Relaxed crystal structures

Sr2CdWO6 (I4/m), relaxed in r2SCAN:
{"group": "I4/m", "cell": {"a": 5.724, "c": 8.325}, "sites": [["Sr", "4d", 0, 0.5, 0.25], ["Cd", "2a", 0, 0, 0], ["W", "2b", 0, 0, 0.5], ["O", "4e", 0, 0, 0.2691], ["O", "8h", 0.2082, 0.3356, 0]]}

TbWO4Br (P-1), relaxed in r2SCAN:
{"group": "P-1", "cell": {"a": 6.948, "b": 7.26, "c": 10.932, "alpha": 103.37, "beta": 108.1, "gamma": 94.36}, "sites": [["Tb", "2i", 0.1207, 0.3398, 0.2342], ["Tb", "2i", 0.1611, 0.1097, 0.7321], ["W", "2i", 0.2263, 0.8157, 0.1328], ["W", "2i", 0.2686, 0.5886, 0.6256], ["O", "2i", 0.0951, 0.011, 0.1821], ["O", "2i", 0.1386, 0.6359, 0.1982], ["O", "2i", 0.1568, 0.7838, 0.7018], ["O", "2i", 0.1571, 0.7345, 0.9579], ["O", "2i", 0.1622, 0.5046, 0.4485], ["O", "2i", 0.2264, 0.4017, 0.6975], ["O", "2i", 0.4653, 0.3472, 0.3328], ["O", "2i", 0.5053, 0.1176, 0.7952], ["Br", "2i", 0.2381, -0.0051, 0.4794], ["Br", "2i", 0.3136, 0.2816, 0.0192]]}

Cs2WO4 (Pnma), relaxed in r2SCAN:
{"group": "Pnma", "cell": {"a": 8.555, "b": 6.575, "c": 11.686}, "sites": [["Cs", "4c", 0.0084, 0.25, 0.208], ["Cs", "4c", 0.3298, 0.25, 0.9163], ["W", "4c", 0.2767, 0.25, 0.5784], ["O", "4c", 0.2056, 0.25, 0.4348], ["O", "4c", 0.4845, 0.25, 0.5792], ["O", "8d", 0.2056, 0.0281, 0.6489]]}
